Relaxed surfaces of VGaTi2O8 (P2/c)

Miller indices refer to the conventional cell with roughly a = 9.0 Å, b = 5.5 Å, c = 4.8 Å, beta = 90.2°. A slab's termination, or an adsorbate's site, needn't be the most stable one. Unless it was free, the lattice is the bulk crystal's, which may come from another functional.

A (010) slab (4 Ga, 32 O, 8 Ti and 4 V atoms), relaxed in r2SCAN+rVV10:
48
Lattice="4.8285 0 0 -0.0144 9.0038 0 0 0 24.4298" pbc="T T F"
O 4.812 0.926 7.217
O 2.473 7.984 7.222
O 2.641 3.361 7.283
O 4.618 5.558 7.277
Ga 1.215 4.46 7.851
V 1.215 8.961 7.888
Ti 3.583 2.309 8.344
Ti 3.67 6.622 8.321
O 2.09 1.108 8.843
O 0.342 3.159 8.811
O 2.092 5.761 8.81
O 0.343 7.809 8.831
O 2.801 3.221 9.979
O 4.46 5.703 9.982
O 4.421 1.084 10.15
O 2.839 7.848 10.126
Ti 1.253 2.281 10.431
Ti 1.175 6.637 10.424
Ga 3.634 4.464 11.235
V 3.631 8.939 11.178
O 0.407 3.422 11.528
O 2.049 5.53 11.53
O 0.324 7.96 11.539
O 2.097 0.963 11.557
O 4.551 0.998 12.838
O 2.829 3.411 12.766
O 4.487 5.564 12.795
O 2.792 7.995 12.821
Ga 1.238 4.454 13.05
V 1.228 0.06 13.184
Ti 3.73 6.748 13.902
Ti 3.661 2.363 13.986
O 2.009 1.117 14.242
O 0.474 7.878 14.232
O 0.375 3.298 14.339
O 2.149 5.666 14.3
O 2.745 3.239 15.498
O 4.448 1.202 15.599
O 4.546 5.864 15.58
O 2.754 7.838 15.589
Ti 1.469 6.452 15.816
Ti 1.11 2.392 16.062
Ga 3.676 4.496 16.504
V 3.391 0.175 16.578
O 2.064 1.161 17.127
O 0.213 3.461 17.139
O 2.249 5.51 17.075
O 4.242 8.563 17.757

A (011) slab (6 Ga, 48 O, 12 Ti and 6 V atoms), relaxed in r2SCAN+rVV10:
72
Lattice="7.3143 0 0 -0.0095 9.0038 0 0 0 25.3685" pbc="T T F"
O 7.237 8.617 6.467
O 6.257 3.285 7.226
O 1.564 5.63 7.561
Ga 0.086 4.598 7.726
O 1.673 1.315 7.803
V 0.356 0.194 7.874
O 3.585 3.095 8.228
O 3.541 7.47 8.17
O 6.23 5.871 8.317
Ti 5.316 2.575 8.553
O 6.372 0.97 8.813
Ti 2.128 6.562 8.941
Ti 4.922 6.744 9.08
O 0.746 7.98 9.112
Ti 2.26 2.401 9.197
O 0.817 3.597 9.201
O 3.824 1.122 9.842
O 3.698 5.566 9.754
O 5.606 3.543 10.071
O 5.479 8.087 10.281
O 1.149 1.163 10.649
O 1.252 5.796 10.633
V 7.126 0.114 10.737
Ga 7.255 4.411 10.698
O 2.787 3.205 11.016
O 2.893 7.875 10.954
V 4.107 0.076 11.114
Ga 4.265 4.427 11.186
O 5.91 5.617 11.468
O 5.978 1.074 11.623
O 0.226 7.918 11.897
O 0.291 3.231 12.103
Ti 1.956 6.613 12.164
Ti 2.012 2.349 12.442
O 3.4 1.005 12.49
O 3.34 5.529 12.545
O 4.903 3.483 12.824
Ti 6.231 6.663 12.926
O 4.843 8.007 12.878
Ti 6.288 2.4 13.204
O 0.639 5.781 13.266
O 0.703 1.095 13.472
O 2.266 7.938 13.746
O 2.334 3.396 13.901
Ga 3.979 4.586 14.182
V 4.137 8.936 14.254
O 5.35 1.138 14.414
O 5.457 5.807 14.352
V 1.118 8.899 14.632
O 6.991 3.217 14.735
Ga 0.989 4.602 14.671
O 7.095 7.85 14.72
O 2.765 0.925 15.087
O 2.638 5.469 15.297
O 4.419 7.89 15.526
O 4.546 3.447 15.614
O 0.113 5.416 16.167
Ti 5.984 6.612 16.171
O 0.183 1.033 16.257
Ti 3.322 2.269 16.288
Ti 6.116 2.45 16.427
O 1.872 8.043 16.556
Ti 2.928 6.437 16.815
O 2.014 3.142 17.052
O 4.659 5.918 17.141
O 4.702 1.542 17.199
V 0.573 8.818 17.495
Ga 0.844 4.415 17.643
O 6.571 7.697 17.565
O 6.679 3.383 17.807
O 1.987 5.727 18.142
O 1.007 0.395 18.902

A (21-1) slab (8 Ga, 64 O, 16 Ti and 8 V atoms), relaxed in r2SCAN+rVV10:
96
Lattice="7.3143 0 0 0.9296 11.569 0 0 0 25.8175" pbc="T T F"
O 7.548 7.882 7.507
O 3.554 1.995 7.561
O 1.323 5.472 7.768
O 0.776 2.787 7.862
O 4.751 8.734 8.03
O 5.351 11.259 8.017
O 5.912 5.825 8.323
Ga 7.249 4.387 8.383
Ti 1.726 7.033 8.443
O 1.807 0.037 8.458
Ti 4.997 1.569 8.612
Ti 2.098 1.981 8.641
O 5.538 3.365 8.568
O 2.2 9.289 8.61
V 4.141 10.257 8.565
Ti 6.263 7.65 8.661
Ga 4.376 4.838 9.004
O 3.424 6.475 9.201
O 6.648 0.627 9.256
V 1.198 10.552 9.257
O 2.831 3.742 9.515
O 7.053 9.627 9.525
O 0.601 7.079 9.867
O 3.925 1.453 10.085
O 7.609 4.316 10.315
O 4.358 10.21 10.284
O 1.257 1.907 10.641
O 5.473 7.809 10.6
O 4.917 5.025 10.848
O 1.702 10.83 10.883
Ga 3.973 6.725 11.102
Ti 2.062 3.912 11.15
V 7.226 1.087 11.273
O 2.734 8.18 11.34
Ti 6.097 9.394 11.269
O 6.043 2.372 11.357
Ti 6.367 4.326 11.645
O 2.338 5.627 11.568
O 6.379 11.503 11.601
Ga 1.079 7.118 11.726
V 4.253 1.169 11.86
Ti 3.201 9.817 11.874
O 3.395 2.956 12.219
O 7.524 8.799 12.171
O 2.878 0.312 12.345
O 6.921 6.024 12.363
O 4.827 9.441 12.721
O 0.709 3.664 12.858
O 0.23 0.891 12.96
O 4.356 6.683 13.096
O 5.376 4.243 13.473
O 2.262 10.1 13.454
O 4.858 1.599 13.599
O 1.659 7.325 13.646
Ti 5.982 6.307 13.944
V 4 3.386 13.957
Ga 0.79 9.006 14.092
Ti 1.886 0.229 14.173
O 2.803 4.621 14.216
O 6.845 10.497 14.25
O 2.211 2.183 14.461
V 1.027 3.467 14.544
Ti 3.086 6.73 14.548
O 6.449 7.944 14.477
Ti 6.191 0.643 14.667
Ga 5.21 9.399 14.716
O 7.481 5.294 14.934
O 4.266 11.099 14.97
O 6.997 2.648 15.176
O 3.71 8.315 15.218
O 0.645 0.239 15.503
O 4.825 5.914 15.534
O 4.328 3.102 15.733
O 1.267 9.045 15.95
O 5.422 0.813 16.302
O 2.13 6.497 16.293
O 1.606 3.928 16.561
V 0.671 5.572 16.56
O 5.759 9.649 16.617
Ga 4.807 11.286 16.813
O 2.715 1.19 17.25
Ti 6.155 2.574 17.177
Ti 3.256 2.985 17.205
O 6.983 6.835 17.207
Ti 2.92 8.473 17.157
V 5.042 5.867 17.252
Ga 1.005 0.168 17.434
O 6.446 4.518 17.359
Ti 7.457 9.091 17.375
O 3.271 10.298 17.495
O 3.832 4.865 17.8
O 4.432 7.389 17.788
O 0.163 1.768 17.955
O 7.86 10.652 18.049
O 4.699 2.56 18.257
O 1.635 8.241 18.31

A (010) slab (6 Ga, 48 O, 12 Ti and 6 V atoms), relaxed in r2SCAN+rVV10 with the first 36 atoms held:
72
Lattice="4.8285 0 0 -0.0144 9.0038 0 0 0 29.9237" pbc="T T F"
V 3.621 0 11.225
Ga 3.614 4.502 11.307
O 2.081 0.994 11.565
O 0.388 3.444 11.586
O 2.012 5.56 11.586
O 0.319 8.01 11.565
O 2.802 3.444 12.844
O 4.427 5.56 12.844
O 4.495 0.994 12.865
O 2.733 8.01 12.865
Ga 1.2 4.502 13.123
V 1.207 0 13.204
Ti 3.638 2.343 13.981
Ti 3.591 6.661 13.981
O 1.965 1.134 14.256
O 0.435 7.87 14.256
O 0.388 3.238 14.354
O 2.012 5.766 14.354
O 2.802 3.238 15.57
O 4.426 5.766 15.57
O 4.379 1.134 15.668
O 2.849 7.87 15.668
Ti 1.224 2.343 15.943
Ti 1.176 6.661 15.943
V 3.621 0 16.719
Ga 3.614 4.502 16.801
O 2.081 0.994 17.059
O 0.388 3.444 17.08
O 2.012 5.56 17.08
O 0.319 8.01 17.059
O 2.802 3.444 18.338
O 4.427 5.56 18.338
O 4.495 0.994 18.359
O 2.733 8.01 18.359
Ga 1.2 4.502 18.617
V 1.207 0 18.698
O 4.786 0.973 7.265
O 2.626 3.406 7.331
O 4.6 5.601 7.329
O 2.449 8.025 7.269
V 1.208 -0.001 7.931
Ga 1.198 4.504 7.894
Ti 3.57 2.348 8.385
Ti 3.654 6.662 8.381
O 2.074 1.152 8.877
O 0.326 3.203 8.857
O 2.073 5.8 8.858
O 0.327 7.851 8.876
O 2.787 3.263 10.037
O 4.441 5.741 10.037
O 4.4 1.124 10.18
O 2.83 7.881 10.18
Ti 1.234 2.329 10.466
Ti 1.163 6.673 10.466
Ti 3.631 2.347 19.498
Ti 3.68 6.748 19.457
O 1.958 1.105 19.74
O 0.42 7.87 19.771
O 0.337 3.303 19.876
O 2.101 5.686 19.86
O 2.703 3.231 21.037
O 4.408 1.197 21.125
O 4.503 5.862 21.119
O 2.712 7.837 21.121
Ti 1.42 6.465 21.387
Ti 1.072 2.395 21.582
Ga 3.634 4.482 22.034
V 3.357 0.176 22.109
O 2.215 5.513 22.619
O 2.025 1.149 22.653
O 0.179 3.46 22.671
O 4.213 8.554 23.281
